Relaxed surfaces of CaGe2O5 (P-1)

Miller indices refer to the conventional cell with roughly a = 5.4 Å, b = 5.5 Å, c = 6.9 Å, alpha = 104.8°, beta = 102.1°, gamma = 106.8°. A slab's termination, or an adsorbate's site, needn't be the most stable one. Unless it was free, the lattice is the bulk crystal's, which may come from another functional.

A (110) slab with H2O added as an adsorbate (6 Ca, 12 Ge, 2 H and 31 O atoms), relaxed in r2SCAN with the first 16 atoms held:
51
Lattice="6.882 0 0 0.3264 8.7887 0 0 0 23.363" pbc="T T F"
O 6.411 0.605 6.463
O 3.251 8.268 6.471
O 5.461 6.176 6.796
O 1.96 2.515 6.906
O 4.094 3.814 7.127
O 0.677 4.917 7.135
Ca 4.156 1.354 7.195
Ca 0.824 7.372 7.26
Ge 0.513 1.625 7.434
Ge 4.088 7.122 7.415
Ge 2.326 4.202 7.577
Ge 5.769 4.544 7.576
O 2.818 5.991 7.985
O 6.221 2.809 8.096
O 1.155 0.545 8.671
O 4.932 8.018 8.7
O 2.041 3.865 9.341
O 5.428 4.994 9.321
O 3.897 1.696 9.642
O 0.738 6.946 9.722
O 6.026 0.569 10.43
Ge 2.647 2.608 10.431
Ca 2.914 5.885 10.405
Ge 6.28 6.1 10.427
O 2.903 8.127 10.439
Ge 1.188 8.745 10.428
Ge 4.627 8.739 10.44
Ca 6.014 2.819 10.458
O 1.307 1.76 11.129
O 5.038 7.003 11.235
O 3.473 3.728 11.546
O 6.912 4.844 11.506
O 3.984 0.668 12.176
O 0.911 8.159 12.193
O 6.105 2.707 12.841
O 2.735 5.933 12.838
Ge 3.164 4.165 13.298
Ge 6.604 4.489 13.264
Ge 4.834 1.584 13.436
Ge 1.511 7.086 13.452
Ca 1.181 1.351 13.588
O 1.368 3.785 13.715
O 4.852 4.864 13.712
Ca 4.842 7.301 13.731
O 6.965 6.17 13.954
O 3.466 2.529 14.068
O 5.697 0.476 14.404
O 2.355 8.158 14.497
H 3.371 7.646 15.784
O 4.23 7.238 16.061
H 4.726 7.929 16.512

A (110) slab with H2O added as an adsorbate (6 Ca, 12 Ge, 2 H and 31 O atoms), relaxed in r2SCAN with the first 16 atoms held:
51
Lattice="6.882 0 0 0.3264 8.7887 0 0 0 23.363" pbc="T T F"
O 6.411 0.605 6.463
O 3.251 8.268 6.471
O 5.461 6.176 6.796
O 1.96 2.515 6.906
O 4.094 3.814 7.127
O 0.677 4.917 7.135
Ca 4.156 1.354 7.195
Ca 0.824 7.372 7.26
Ge 0.513 1.625 7.434
Ge 4.088 7.122 7.415
Ge 2.326 4.202 7.577
Ge 5.769 4.544 7.576
O 2.818 5.991 7.985
O 6.221 2.809 8.096
O 1.155 0.545 8.671
O 4.932 8.018 8.7
O 2.046 3.876 9.34
O 5.427 5.004 9.318
O 3.894 1.69 9.617
O 0.751 6.941 9.756
O 6.029 0.575 10.414
Ge 2.655 2.611 10.414
Ca 2.949 5.891 10.368
Ge 6.285 6.092 10.439
Ge 4.633 8.749 10.431
Ge 1.191 8.761 10.445
Ca 5.991 2.814 10.49
O 2.906 8.139 10.46
O 1.312 1.779 11.122
O 5.046 7.017 11.233
O 3.532 3.704 11.52
O 6.86 4.81 11.518
O 4.009 0.702 12.163
O 0.903 8.217 12.228
O 2.715 5.913 12.723
O 6.151 2.664 12.949
Ge 3.177 4.183 13.257
Ge 6.618 4.489 13.29
Ge 1.536 7.082 13.419
Ge 4.832 1.575 13.476
Ca 1.396 1.391 13.625
O 1.403 3.817 13.688
O 4.846 4.889 13.711
Ca 4.728 7.309 13.657
O 6.971 6.188 13.939
O 3.483 2.565 14.057
O 2.539 8.036 14.432
O 5.426 0.374 14.53
H 6.6 0.911 15.594
O 0.584 1.325 15.859
H 1.096 0.611 16.254

A (110) slab with NH3 added as an adsorbate (6 Ca, 12 Ge, 3 H, 1 N and 30 O atoms), relaxed in r2SCAN with the first 16 atoms held:
52
Lattice="6.882 0 0 0.3264 8.7887 0 0 0 23.363" pbc="T T F"
O 6.411 0.605 6.463
O 3.251 8.268 6.471
O 5.461 6.176 6.796
O 1.96 2.515 6.906
O 4.094 3.814 7.127
O 0.677 4.917 7.135
Ca 4.156 1.354 7.195
Ca 0.824 7.372 7.26
Ge 0.513 1.625 7.434
Ge 4.088 7.122 7.415
Ge 2.326 4.202 7.577
Ge 5.769 4.544 7.576
O 2.818 5.991 7.985
O 6.221 2.809 8.096
O 1.155 0.545 8.671
O 4.932 8.018 8.7
O 5.449 4.992 9.331
O 2.055 3.861 9.35
O 3.883 1.71 9.675
O 0.741 6.946 9.732
O 6.02 0.571 10.413
Ca 6.043 2.825 10.42
Ca 2.933 5.859 10.389
Ge 6.3 6.091 10.45
O 2.896 8.117 10.44
Ge 4.617 8.747 10.421
Ge 1.189 8.758 10.428
Ge 2.659 2.644 10.502
O 1.304 1.771 11.157
O 5.042 6.997 11.236
O 6.94 4.844 11.548
O 3.44 3.755 11.635
O 3.972 0.606 12.179
O 0.881 8.195 12.198
O 5.909 2.79 12.681
O 2.574 5.817 12.693
Ge 6.514 4.528 13.286
Ge 4.764 1.644 13.368
Ge 1.549 7.088 13.391
Ge 3.302 4.313 13.482
Ca 1.085 1.311 13.631
Ca 4.869 7.474 13.624
O 4.892 5.054 13.72
O 7 6.228 13.948
O 3.363 2.555 14.004
O 0.745 3.58 14.266
O 5.674 0.585 14.369
O 2.554 8.061 14.392
H 1.413 4.167 14.888
N 2.643 4.768 15.235
H 2.68 5.757 15.463
H 3.179 4.255 15.924

A (110) slab with NH3 added as an adsorbate (6 Ca, 12 Ge, 3 H, 1 N and 30 O atoms), relaxed in r2SCAN with the first 16 atoms held:
52
Lattice="6.882 0 0 0.3264 8.7887 0 0 0 23.363" pbc="T T F"
O 6.411 0.605 6.463
O 3.251 8.268 6.471
O 5.461 6.176 6.796
O 1.96 2.515 6.906
O 4.094 3.814 7.127
O 0.677 4.917 7.135
Ca 4.156 1.354 7.195
Ca 0.824 7.372 7.26
Ge 0.513 1.625 7.434
Ge 4.088 7.122 7.415
Ge 2.326 4.202 7.577
Ge 5.769 4.544 7.576
O 2.818 5.991 7.985
O 6.221 2.809 8.096
O 1.155 0.545 8.671
O 4.932 8.018 8.7
O 5.419 5 9.316
O 2.068 3.867 9.351
O 3.888 1.703 9.666
O 0.744 6.953 9.719
O 6.022 0.567 10.428
Ca 2.939 5.858 10.404
Ge 6.288 6.102 10.41
O 2.903 8.119 10.446
Ge 1.192 8.754 10.421
Ge 4.619 8.752 10.429
Ge 2.659 2.635 10.487
Ca 6.005 2.816 10.461
O 1.304 1.755 11.127
O 5.052 7.01 11.224
O 6.918 4.846 11.483
O 3.467 3.705 11.639
O 3.979 0.642 12.198
O 0.911 8.186 12.205
O 2.719 5.901 12.741
O 6.069 2.699 12.813
Ge 6.609 4.489 13.233
Ge 4.82 1.598 13.444
Ge 1.563 7.081 13.405
Ge 3.143 4.224 13.461
Ca 1.203 1.328 13.552
Ca 4.857 7.376 13.579
O 1.306 3.721 13.686
O 4.909 4.909 13.712
O 7.025 6.177 13.957
O 3.479 2.532 14.136
O 5.689 0.47 14.399
O 2.535 8.029 14.466
N 2.926 4.945 15.45
H 2.836 5.961 15.523
H 2.088 4.52 15.828
H 3.735 4.639 15.976

A (110) slab with NH3 added as an adsorbate (6 Ca, 12 Ge, 3 H, 1 N and 30 O atoms), relaxed in r2SCAN with the first 16 atoms held:
52
Lattice="6.882 0 0 0.3264 8.7887 0 0 0 23.363" pbc="T T F"
O 6.411 0.605 6.463
O 3.251 8.268 6.471
O 5.461 6.176 6.796
O 1.96 2.515 6.906
O 4.094 3.814 7.127
O 0.677 4.917 7.135
Ca 4.156 1.354 7.195
Ca 0.824 7.372 7.26
Ge 0.513 1.625 7.434
Ge 4.088 7.122 7.415
Ge 2.326 4.202 7.577
Ge 5.769 4.544 7.576
O 2.818 5.991 7.985
O 6.221 2.809 8.096
O 1.155 0.545 8.671
O 4.932 8.018 8.7
O 2.037 3.875 9.341
O 5.457 4.997 9.335
O 3.894 1.685 9.607
O 0.743 6.932 9.765
O 6.026 0.589 10.416
Ge 2.66 2.609 10.402
Ca 2.96 5.894 10.365
Ge 1.179 8.74 10.426
Ge 4.633 8.747 10.417
Ca 6.01 2.846 10.509
Ge 6.301 6.066 10.495
O 2.902 8.141 10.457
O 1.323 1.77 11.116
O 5.044 7.026 11.225
O 3.551 3.688 11.506
O 6.84 4.828 11.623
O 4 0.689 12.169
O 0.88 8.202 12.211
O 2.663 5.911 12.682
O 6.159 2.678 12.91
Ge 3.187 4.183 13.231
Ge 1.524 7.075 13.411
Ca 1.387 1.329 13.481
Ge 4.875 1.561 13.452
Ge 6.602 4.45 13.459
Ca 4.758 7.36 13.599
O 1.466 3.771 13.681
O 4.78 4.956 13.679
O 6.99 6.194 14.019
O 3.549 2.559 14.08
O 2.537 8.074 14.387
O 5.61 0.415 14.475
N 6.42 3.925 15.507
H 5.824 3.116 15.666
H 0.457 3.755 15.898
H 6.004 4.726 15.965

A (110) slab (6 Ca, 12 Ge and 30 O atoms), relaxed in r2SCAN with the first 16 atoms held:
48
Lattice="6.882 0 0 0.3264 8.7887 0 0 0 23.363" pbc="T T F"
O 6.411 0.605 6.463
O 3.251 8.268 6.471
O 5.461 6.176 6.796
O 1.96 2.515 6.906
O 4.094 3.814 7.127
O 0.677 4.917 7.135
Ca 4.156 1.354 7.195
Ca 0.824 7.372 7.26
Ge 0.513 1.625 7.434
Ge 4.088 7.122 7.415
Ge 2.326 4.202 7.577
Ge 5.769 4.544 7.576
O 2.818 5.991 7.985
O 6.221 2.809 8.096
O 1.155 0.545 8.671
O 4.932 8.018 8.7
O 2.041 3.866 9.343
O 5.428 5 9.321
O 3.891 1.694 9.625
O 0.74 6.944 9.726
O 6.027 0.576 10.414
Ge 2.648 2.605 10.428
Ca 2.928 5.884 10.386
Ge 6.281 6.102 10.432
O 2.903 8.131 10.447
Ge 1.187 8.748 10.431
Ge 4.628 8.748 10.431
Ca 6.001 2.823 10.474
O 1.308 1.763 11.135
O 5.039 7.014 11.235
O 3.501 3.708 11.539
O 6.887 4.841 11.518
O 3.999 0.689 12.161
O 0.893 8.165 12.192
O 2.709 5.899 12.763
O 6.112 2.717 12.877
Ge 3.161 4.164 13.284
Ge 6.603 4.506 13.283
Ge 4.841 1.587 13.447
Ge 1.535 7.082 13.427
Ca 1.224 1.335 13.601
O 1.371 3.791 13.726
O 4.836 4.893 13.733
Ca 4.776 7.354 13.665
O 6.97 6.193 13.956
O 3.468 2.532 14.064
O 5.676 0.44 14.393
O 2.52 8.102 14.397
